Relaxed structures: Pm-3m NbO(100) on Pnma BiCuS2(001)

4 cells of NbO(100) on 3 of BiCuS2(001), with [011] along [100]; the film is strained by +3.8% and −1.9% in the plane and −0.3% along its normal. The learned potential PET-MAD placed the film on the substrate, for up to three pairs of terminations. DFT then relaxed up to 6 Å on each side of the interface, with the rest of the substrate held and the rest of the film rigid, and the same atoms of each slab alone.

The interface (24 Bi, 24 Cu, 36 Nb, 36 O and 48 S atoms), relaxed in r2SCAN+rVV10:
168
Lattice="0 6.1787 0 -11.6752 0 0 0 0 53.76" pbc="T T F"
S -8.757 5.334 6.978
S -4.865 5.334 6.978
S -0.973 5.334 6.978
Cu -8.754 1.258 7.673
Cu -4.863 1.258 7.673
Cu -0.971 1.258 7.673
S -10.7 2.244 8.153
S -6.808 2.244 8.153
S -2.916 2.244 8.153
Bi -10.703 4.765 8.676
Bi -6.811 4.765 8.676
Bi -2.92 4.765 8.676
Bi -8.76 1.469 10.654
Bi -4.868 1.469 10.654
Bi -0.976 1.469 10.654
S -8.757 3.982 11.131
S -4.865 3.982 11.131
S -0.973 3.982 11.131
Cu -10.702 4.657 12.191
Cu -6.811 4.657 12.191
Cu -2.919 4.657 12.191
S -10.702 0.754 12.306
S -6.811 0.754 12.306
S -2.919 0.754 12.306
S -10.702 3.844 14.323
S -6.811 3.844 14.323
S -2.919 3.844 14.323
Cu -10.702 1.568 14.438
Cu -6.811 1.568 14.438
Cu -2.919 1.568 14.438
S -8.756 0.854 15.489
S -4.865 0.854 15.489
S -0.973 0.854 15.489
Bi -8.756 4.52 16.021
Bi -4.865 4.52 16.021
Bi -0.973 4.52 16.021
Bi -10.702 1.659 17.801
Bi -6.811 1.659 17.801
Bi -2.919 1.659 17.801
S -10.702 5.324 18.333
S -6.811 5.324 18.333
S -2.919 5.324 18.333
Cu -8.756 4.611 19.384
Cu -4.865 4.611 19.384
Cu -0.973 4.611 19.384
S -8.756 2.335 19.498
S -4.865 2.335 19.498
S -0.973 2.335 19.498
S -8.756 5.424 21.515
S -4.865 5.424 21.515
S -0.973 5.424 21.515
Cu -8.756 1.521 21.63
Cu -4.865 1.521 21.63
Cu -0.973 1.521 21.63
S -10.702 2.235 22.681
S -6.811 2.235 22.681
S -2.919 2.235 22.681
Bi -10.702 4.748 23.213
Bi -6.811 4.748 23.213
Bi -2.919 4.748 23.213
Bi -8.756 1.431 24.993
Bi -4.865 1.431 24.993
Bi -0.973 1.431 24.993
S -8.756 3.944 25.525
S -4.865 3.944 25.525
S -0.973 3.944 25.525
Cu -10.702 4.657 26.576
Cu -6.811 4.657 26.576
Cu -2.919 4.657 26.576
S -10.702 0.754 26.691
S -6.811 0.754 26.691
S -2.919 0.754 26.691
S -10.702 3.844 28.707
S -6.811 3.844 28.707
S -2.919 3.844 28.707
Cu -10.702 1.568 28.822
Cu -6.811 1.568 28.822
Cu -2.919 1.568 28.822
S -0.973 0.71 29.583
S -8.721 0.782 29.761
S -4.901 0.782 29.763
Bi -8.822 4.437 30.304
Bi -4.799 4.436 30.304
Bi -0.967 4.694 31.086
Bi -2.593 1.049 31.856
Bi -11.03 1.058 31.856
Bi -6.814 1.28 31.971
Cu -0.982 2.577 33.452
S -8.671 1.153 33.919
S -4.965 1.152 33.924
Cu -8.639 3.414 33.984
Cu -5.006 3.414 33.987
S -6.823 4.704 34.093
S -2.804 3.651 34.349
S -10.839 3.651 34.355
S -0.99 0.34 34.813
Nb -11.229 1.849 36.329
Nb -8.3 1.819 36.286
Nb -5.355 1.819 36.286
Nb -2.427 1.847 36.327
Nb -8.243 4.865 36.254
Nb -5.412 4.865 36.255
O -9.741 0.239 36.423
O -3.913 0.238 36.428
Nb -11.25 4.994 36.375
Nb -2.405 4.994 36.374
O -6.827 3.255 36.551
O -0.99 3.379 36.578
Nb -6.829 0.259 38.306
Nb -9.709 3.36 38.337
Nb -3.947 3.359 38.338
Nb -0.992 0.301 38.421
O -11.19 1.825 38.388
O -8.296 1.785 38.404
O -5.359 1.782 38.405
O -2.465 1.827 38.386
O -11.188 4.925 38.423
O -8.278 4.892 38.365
O -5.377 4.894 38.366
O -2.467 4.922 38.423
O -6.83 3.357 40.437
O -9.739 0.27 40.454
O -3.92 0.27 40.454
Nb -11.21 1.814 40.504
Nb -8.276 1.797 40.497
Nb -5.379 1.801 40.498
Nb -2.446 1.81 40.503
O -0.992 3.365 40.452
Nb -11.207 4.913 40.507
Nb -8.28 4.907 40.488
Nb -5.375 4.902 40.488
Nb -2.448 4.917 40.507
Nb -6.834 0.274 42.514
Nb -0.997 0.274 42.514
Nb -9.753 3.364 42.514
Nb -3.915 3.364 42.514
O -11.203 1.81 42.585
O -8.286 1.829 42.585
O -5.366 1.81 42.585
O -2.448 1.829 42.585
O -11.204 4.918 42.585
O -8.285 4.9 42.585
O -5.367 4.918 42.585
O -2.447 4.9 42.585
O -9.751 0.27 44.613
O -3.913 0.27 44.613
O -6.832 3.359 44.613
O -0.995 3.359 44.613
Nb -11.199 1.836 44.77
Nb -8.269 1.789 44.769
Nb -5.362 1.836 44.77
Nb -2.431 1.789 44.769
Nb -11.188 4.878 44.769
Nb -8.281 4.926 44.77
Nb -5.35 4.878 44.769
Nb -2.443 4.926 44.77
Nb -6.825 0.279 46.66
Nb -0.988 0.279 46.66
Nb -9.744 3.368 46.66
Nb -3.906 3.368 46.66
O -11.199 1.818 46.785
O -8.277 1.819 46.784
O -5.362 1.818 46.785
O -2.439 1.819 46.784
O -11.196 4.908 46.784
O -8.28 4.907 46.785
O -5.358 4.908 46.784
O -2.443 4.907 46.785

The strained slab of Pm-3m NbO(100) alone (36 Nb and 36 O atoms), relaxed in r2SCAN+rVV10:
72
Lattice="0 6.1787 0 -11.6752 0 0 0 0 24" pbc="T T F"
O -9.751 0.343 6.748
O -3.913 0.343 6.748
O -6.832 3.432 6.747
O -0.994 3.432 6.747
Nb -11.206 1.889 7.06
Nb -8.286 1.879 7.06
Nb -5.369 1.888 7.06
Nb -2.449 1.88 7.06
Nb -11.205 4.97 7.06
Nb -8.293 4.971 7.06
Nb -5.367 4.97 7.06
Nb -2.456 4.97 7.06
Nb -6.83 0.343 9.006
Nb -0.993 0.343 9.006
Nb -9.749 3.432 9.005
Nb -3.912 3.432 9.004
O -11.206 1.884 9.089
O -8.289 1.888 9.09
O -5.368 1.884 9.09
O -2.452 1.888 9.09
O -11.208 4.98 9.089
O -8.287 4.975 9.089
O -5.371 4.98 9.09
O -2.449 4.975 9.089
O -9.75 0.342 11.144
O -3.912 0.342 11.144
O -6.831 3.432 11.149
O -0.993 3.432 11.149
Nb -11.206 1.89 11.216
Nb -8.287 1.884 11.216
Nb -5.369 1.89 11.216
Nb -2.449 1.884 11.216
Nb -11.205 4.973 11.216
Nb -8.289 4.977 11.216
Nb -5.368 4.973 11.216
Nb -2.451 4.978 11.216
Nb -6.835 0.343 13.223
Nb -0.997 0.343 13.223
Nb -9.753 3.432 13.223
Nb -3.916 3.432 13.223
O -11.204 1.878 13.294
O -8.286 1.897 13.294
O -5.366 1.878 13.294
O -2.448 1.897 13.294
O -11.205 4.986 13.294
O -8.285 4.968 13.294
O -5.367 4.986 13.294
O -2.447 4.968 13.294
O -9.751 0.338 15.322
O -3.914 0.338 15.322
O -6.833 3.427 15.322
O -0.995 3.427 15.322
Nb -11.2 1.905 15.479
Nb -8.269 1.857 15.478
Nb -5.362 1.905 15.479
Nb -2.432 1.857 15.478
Nb -11.188 4.947 15.478
Nb -5.351 4.947 15.478
Nb -8.281 4.994 15.479
Nb -2.443 4.994 15.479
Nb -6.825 0.347 17.369
Nb -0.988 0.347 17.369
Nb -9.744 3.437 17.369
Nb -3.907 3.437 17.369
O -11.2 1.886 17.494
O -8.277 1.887 17.493
O -5.362 1.886 17.494
O -2.44 1.887 17.493
O -11.196 4.976 17.493
O -8.281 4.975 17.494
O -5.359 4.976 17.493
O -2.443 4.975 17.494
